Relaxed surfaces of Li5Hf3Se8 (P4332)

Miller indices refer to the conventional cell with roughly a = 10.8 Å. A slab's termination, or an adsorbate's site, needn't be the most stable one. Unless it was free, the lattice is the bulk crystal's, which may come from another functional.

A (100) slab (12 Hf, 20 Li and 32 Se atoms), relaxed in r2SCAN+rVV10 with the first 32 atoms held:
64
Lattice="10.8386 0 0 0 10.8386 0 0 0 23.3739" pbc="T T F"
Li 1.355 6.897 10.21
Hf 1.342 1.368 10.332
Se 3.985 1.388 10.294
Se 9.467 1.372 10.349
Se 6.695 4.026 10.299
Se 1.338 4.082 10.315
Hf 4.051 4.064 10.319
Li 9.361 4.187 10.332
Se 4.026 6.741 10.253
Li 6.774 6.774 10.332
Li 4.064 9.484 10.332
Hf 9.484 9.497 10.345
Se 9.522 6.853 10.365
Se 6.807 9.522 10.411
Se 1.322 9.563 10.371
Li 6.652 1.355 10.455
Li 4.187 6.774 12.919
Se 1.316 1.434 13.009
Li 4.064 1.355 13.042
Hf 1.355 4.078 13.029
Se 4.032 4.103 12.963
Li 6.774 4.064 13.042
Se 9.517 4.144 13.003
Se 1.372 6.791 13.025
Hf 9.497 6.787 13.042
Li 1.477 9.606 13.042
Se 6.813 1.322 13.121
Se 6.853 6.807 13.08
Se 4.144 9.445 13.075
Hf 6.787 9.484 13.055
Se 9.501 9.501 13.059
Li 9.484 1.477 13.164
Se 6.625 6.588 7.228
Se 6.829 1.449 7.314
Se 1.467 6.705 7.34
Se 9.354 3.998 7.455
Se 4.13 9.378 7.49
Se 1.207 1.412 7.617
Li 1.251 4.125 7.627
Se 4.084 4.075 7.566
Se 9.419 9.557 7.639
Li 4.039 1.143 7.7
Li 9.667 6.802 7.686
Hf 3.977 6.872 7.733
Li 1.448 9.357 7.704
Li 6.732 9.377 7.708
Hf 9.433 1.346 7.831
Hf 6.744 4.038 7.788
Hf 1.405 6.766 15.543
Hf 6.862 1.453 15.641
Hf 4.094 9.457 15.586
Li 1.171 1.383 15.688
Li 9.391 3.938 15.67
Li 4.107 3.958 15.666
Se 1.42 4.138 15.735
Li 6.8 6.562 15.673
Li 9.588 9.544 15.747
Se 9.632 6.831 15.757
Se 6.755 9.495 15.808
Se 6.708 3.958 15.884
Se 1.485 9.417 15.919
Se 9.372 1.286 16.034
Se 4.213 1.169 16.146
Se 4.01 6.869 16.06

A (110) slab (24 Hf, 40 Li and 64 Se atoms), relaxed in r2SCAN+rVV10 with the first 64 atoms held:
128
Lattice="10.8386 0 0 0 15.3281 0 0 0 32.1649" pbc="T T F"
Se 3.985 3.882 13.244
Se 4.047 7.664 13.224
Hf 6.761 7.655 13.239
Li 1.232 7.751 13.161
Li 6.897 11.409 13.161
Hf 1.368 11.505 13.239
Se 4.082 11.496 13.224
Se 4.144 15.278 13.244
Se 9.501 0 13.272
Li 1.477 0.087 13.335
Li 6.652 3.745 13.335
Hf 1.342 3.841 13.257
Se 9.467 3.832 13.272
Se 9.405 7.614 13.252
Se 9.563 11.546 13.252
Hf 6.787 15.319 13.257
Se 6.695 5.744 15.114
Se 1.388 9.609 15.081
Hf 4.064 9.58 15.146
Se 6.741 9.551 15.081
Se 1.434 13.416 15.114
Se 6.813 1.837 15.197
Li 4.064 1.916 15.164
Se 1.316 1.995 15.197
Se 1.338 5.772 15.164
Hf 4.051 5.757 15.155
Li 9.484 9.58 15.164
Hf 4.078 13.403 15.155
Se 6.791 13.388 15.164
Li 9.484 1.916 15.337
Li 9.361 5.835 15.251
Li 9.606 13.326 15.251
Se 4.026 7.697 17.001
Se 4.103 11.463 17.001
Li 1.355 0 17.08
Li 6.774 3.832 17.08
Hf 1.355 3.851 17.08
Se 4.032 3.915 17.051
Se 9.517 3.915 17.109
Li 6.774 7.664 17.08
Li 1.355 7.837 17.08
Li 6.774 11.323 17.08
Li 1.355 11.496 17.08
Se 4.097 15.245 17.051
Se 9.451 15.245 17.109
Hf 6.774 15.31 17.08
Se 9.522 7.697 17.159
Se 9.445 11.463 17.159
Li 4.064 1.916 18.823
Li 4.187 5.835 18.909
Li 3.942 13.326 18.909
Se 6.736 1.837 18.963
Li 9.484 1.916 18.996
Se 1.393 1.995 18.963
Se 6.853 5.744 19.046
Se 1.372 5.772 18.996
Hf 9.497 5.757 19.005
Li 4.064 9.58 18.996
Hf 9.484 9.58 19.015
Se 1.276 13.416 19.046
Se 6.757 13.388 18.996
Hf 9.471 13.403 19.005
Se 1.322 9.609 19.079
Se 6.807 9.551 19.079
Se 6.822 9.536 7.483
Se 1.307 9.624 7.483
Li 4.064 9.58 7.795
Li 9.484 9.58 7.823
Se 4.217 7.388 9.235
Se 3.912 11.772 9.235
Li 1.57 7.822 9.318
Li 6.559 11.338 9.318
Se 9.334 7.486 9.356
Hf 6.719 7.978 9.425
Hf 1.41 11.183 9.425
Se 9.633 11.674 9.356
Se 9.514 0.039 9.464
Se 9.453 3.793 9.464
Li 0.993 3.891 9.812
Li 7.136 15.269 9.812
Li 1.039 0.023 9.851
Li 7.09 3.809 9.851
Li 4.064 9.58 10.906
Li 9.484 9.58 11.217
Se 6.704 1.871 11.303
Se 1.425 1.961 11.303
Se 1.281 5.775 11.344
Se 6.726 5.788 11.271
Hf 9.425 5.762 11.325
Se 1.403 13.372 11.271
Se 6.848 13.385 11.344
Hf 9.543 13.398 11.325
Hf 9.484 1.916 11.368
Li 3.959 5.938 11.351
Se 1.41 9.552 11.352
Se 6.719 9.608 11.352
Li 4.17 13.222 11.351
Li 4.064 1.916 11.782
Hf 6.792 7.489 20.803
Li 1.581 7.574 20.824
Li 6.548 11.586 20.824
Hf 1.337 11.671 20.803
Se 4.045 0.104 20.872
Se 4.084 3.728 20.872
Hf 6.788 0.01 20.977
Hf 1.341 3.822 20.977
Se 9.543 3.909 20.951
Se 9.465 7.73 20.96
Se 9.503 11.43 20.96
Se 9.425 15.251 20.951
Se 4.213 7.707 21.052
Se 3.916 11.453 21.052
Li 6.878 3.879 21.152
Li 1.251 15.281 21.152
Li 9.484 1.916 22.568
Li 9.602 5.821 22.65
Li 9.366 13.339 22.65
Hf 4.14 5.535 22.653
Se 1.53 5.831 22.736
Se 6.599 13.33 22.736
Hf 3.989 13.626 22.653
Se 6.764 1.854 22.78
Se 1.365 1.978 22.78
Se 6.771 6.015 22.934
Se 1.358 13.145 22.934
Hf 4.064 1.916 23.084
Se 4.194 3.926 24.626
Se 3.935 15.235 24.626

A (111) slab (24 Hf, 40 Li and 64 Se atoms), relaxed in r2SCAN+rVV10 with the first 64 atoms held:
128
Lattice="15.3281 0 0 7.6641 13.2745 0 0 0 29.0308" pbc="T T F"
Li 5.748 1.106 12.144
Hf 9.589 1.09 12.144
Hf 3.814 4.425 12.144
Li 7.664 4.425 12.144
Li 11.496 4.425 12.144
Li 15.155 4.425 12.144
Li 5.748 7.743 12.144
Hf 17.235 7.738 12.129
Hf 9.589 7.76 12.144
Hf 13.412 7.754 12.129
Li 19.247 10.912 12.144
Hf 15.337 11.057 12.129
Li 11.583 11.212 12.144
Hf 1.907 1.112 12.159
Hf 13.412 1.096 12.159
Hf 7.673 11.067 12.159
Se 15.295 6.652 13.622
Se 17.248 9.92 13.622
Se 13.441 9.977 13.622
Se 0 0 13.738
Se 9.576 3.225 13.704
Se 17.22 3.333 13.719
Se 5.669 3.369 13.704
Se 19.077 6.627 13.666
Se 7.747 6.681 13.704
Se 11.529 6.714 13.666
Se 9.604 9.97 13.719
Se 15.378 13.208 13.666
Se 19.16 13.246 13.719
Se 3.782 0.062 13.758
Se 13.383 3.244 13.758
Se 5.827 9.968 13.758
Li 7.577 2.162 15.132
Li 9.667 5.481 15.132
Li 5.748 5.631 15.132
Hf 3.823 2.228 15.273
Hf 11.487 2.196 15.273
Li 13.412 5.531 15.273
Li 17.158 5.681 15.273
Hf 7.683 8.85 15.273
Li 11.669 8.85 15.273
Li 15.328 8.85 15.273
Li 19.16 8.85 15.273
Li 17.158 12.018 15.273
Li 13.412 12.168 15.273
Li 15.242 2.262 15.415
Li 21.076 12.068 15.415
Li 9.667 12.218 15.415
Se 9.556 1.092 16.828
Se 13.333 1.056 16.842
Se 1.912 1.2 16.842
Se 5.719 1.181 16.789
Se 7.664 4.425 16.808
Se 11.446 4.362 16.789
Se 3.832 4.453 16.828
Se 5.827 7.731 16.789
Se 9.604 7.729 16.828
Se 7.747 11.019 16.842
Se 15.378 4.492 16.88
Se 13.441 7.722 16.924
Se 17.248 7.779 16.924
Se 11.529 10.985 16.88
Se 15.295 11.048 16.924
Se 19.077 11.072 16.88
Se 6.125 0.917 7.43
Se 11.472 4.846 7.43
Se 5.395 7.512 7.43
Li 4.199 0.15 9.083
Li 5.784 2.895 9.082
Li 9.929 3.562 9.082
Li 13.098 3.561 9.083
Li 7.279 6.818 9.082
Li 5.695 9.563 9.083
Hf 7.399 0.16 9.401
Hf 11.49 6.327 9.401
Hf 4.103 6.787 9.401
Li 17.095 3.285 9.567
Li 9.625 10.102 9.567
Li 19.264 13.162 9.567
Se 17.297 5.604 10.381
Se 11.533 8.768 10.381
Se 17.155 12.177 10.381
Se 11.507 2.137 10.544
Se 3.762 2.241 10.544
Se 7.724 8.897 10.544
Se 15.247 2.188 10.618
Se 7.783 2.337 10.596
Se 5.797 5.366 10.596
Se 13.503 5.54 10.62
Se 9.413 5.572 10.596
Se 15.328 8.85 10.588
Se 19.107 8.924 10.62
Se 13.374 12.085 10.62
Se 21.137 12.111 10.618
Se 9.6 12.25 10.618
Li 3.659 0.15 18.338
Li 13.369 3.094 18.338
Li 5.964 10.031 18.338
Hf 5.733 3.318 18.423
Hf 9.588 3.306 18.423
Hf 7.671 6.65 18.423
Hf 15.592 6.686 18.362
Hf 13.323 9.703 18.362
Hf 17.07 10.16 18.362
Li 7.871 0.047 18.456
Hf 17.167 3.33 18.545
Li 3.77 6.434 18.456
Li 11.351 6.793 18.456
Hf 9.628 10.017 18.545
Hf 19.189 13.202 18.545
Li 0 0 18.598
Se 7.627 2.207 19.864
Se 11.379 2.18 19.94
Se 3.863 2.33 19.94
Se 9.603 5.502 19.864
Se 5.761 5.566 19.864
Se 7.75 8.764 19.94
Se 15.328 8.85 19.934
Se 15.377 2.304 20.032
Se 17.147 5.567 19.998
Se 11.576 8.916 19.998
Se 9.634 12.08 20.032
Se 17.261 12.066 19.998
Se 20.973 12.165 20.032
Li 1.987 1.079 20.929
Li 13.4 1.181 20.929
Li 7.606 11.014 20.929
Li 7.664 4.425 20.988
